Relaxed structures from a DFT study of the Σ9 (111)/(-1-15)[1-10] asymmetric tilt grain boundary in fcc Ag

They can include metastable forms and reference structures, such as a clean host or a free molecule. Learned potentials proposed many of the starting structures, and made any amorphous part.

The cleaved cell (Ag6), relaxed in r2SCAN:
6
Lattice="2.9027 0 0 -1.4514 2.5138 0 0 0 27.2203" pbc="T T F"
Ag 0.003 1.678 7.699
Ag 1.454 0.84 10.044
Ag 0.003 0.002 12.424
Ag 0.003 1.678 14.797
Ag 1.454 0.84 17.177
Ag 0.003 0.002 19.522
